Relaxed surfaces of CdZr2Pd3 (P4/mmm)

Miller indices refer to the conventional cell with roughly a = 3.2 Å, c = 10.5 Å. A slab's termination, or an adsorbate's site, needn't be the most stable one. Unless it was free, the lattice is the bulk crystal's, which may come from another functional.

A (001) slab (2 Cd, 6 Pd and 4 Zr atoms), relaxed in r2SCAN with the first 6 atoms held:
12
Lattice="3.3129 0 0 0 3.3129 0 0 0 33.1925" pbc="T T F"
Pd 1.656 1.656 12.466
Zr 0 0 14.188
Pd 1.656 1.656 15.761
Cd 0 0 17.432
Pd 1.656 1.656 19.103
Zr 0 0 20.676
Cd 0 0 7.524
Pd 1.656 1.656 9.149
Zr 0 0 10.745
Pd 1.656 1.656 22.302
Zr 0 0 24.112
Pd 1.656 1.656 25.591

A (001) slab (4 Cd, 12 Pd and 8 Zr atoms), relaxed in r2SCAN:
24
Lattice="3.3129 0 0 0 6.6258 0 0 0 34.8635" pbc="T T F"
Cd 0 0 7.616
Pd 1.656 1.604 9.263
Pd 1.656 5.022 9.263
Zr 0 3.313 10.686
Zr 0 0 10.793
Pd 1.656 1.798 12.48
Pd 1.656 4.827 12.48
Zr 0 0 14.17
Zr 0 3.313 14.221
Pd 1.656 1.629 15.75
Pd 1.656 4.997 15.75
Cd 0 0 17.438
Cd 0 3.313 17.426
Pd 1.656 1.684 19.113
Pd 1.656 4.942 19.113
Zr 0 0 20.643
Zr 0 3.313 20.694
Pd 1.656 1.514 22.383
Pd 1.656 5.111 22.383
Zr 0 3.313 24.071
Zr 0 0 24.178
Pd 1.656 1.709 25.6
Pd 1.656 4.917 25.6
Cd 0 3.313 27.248
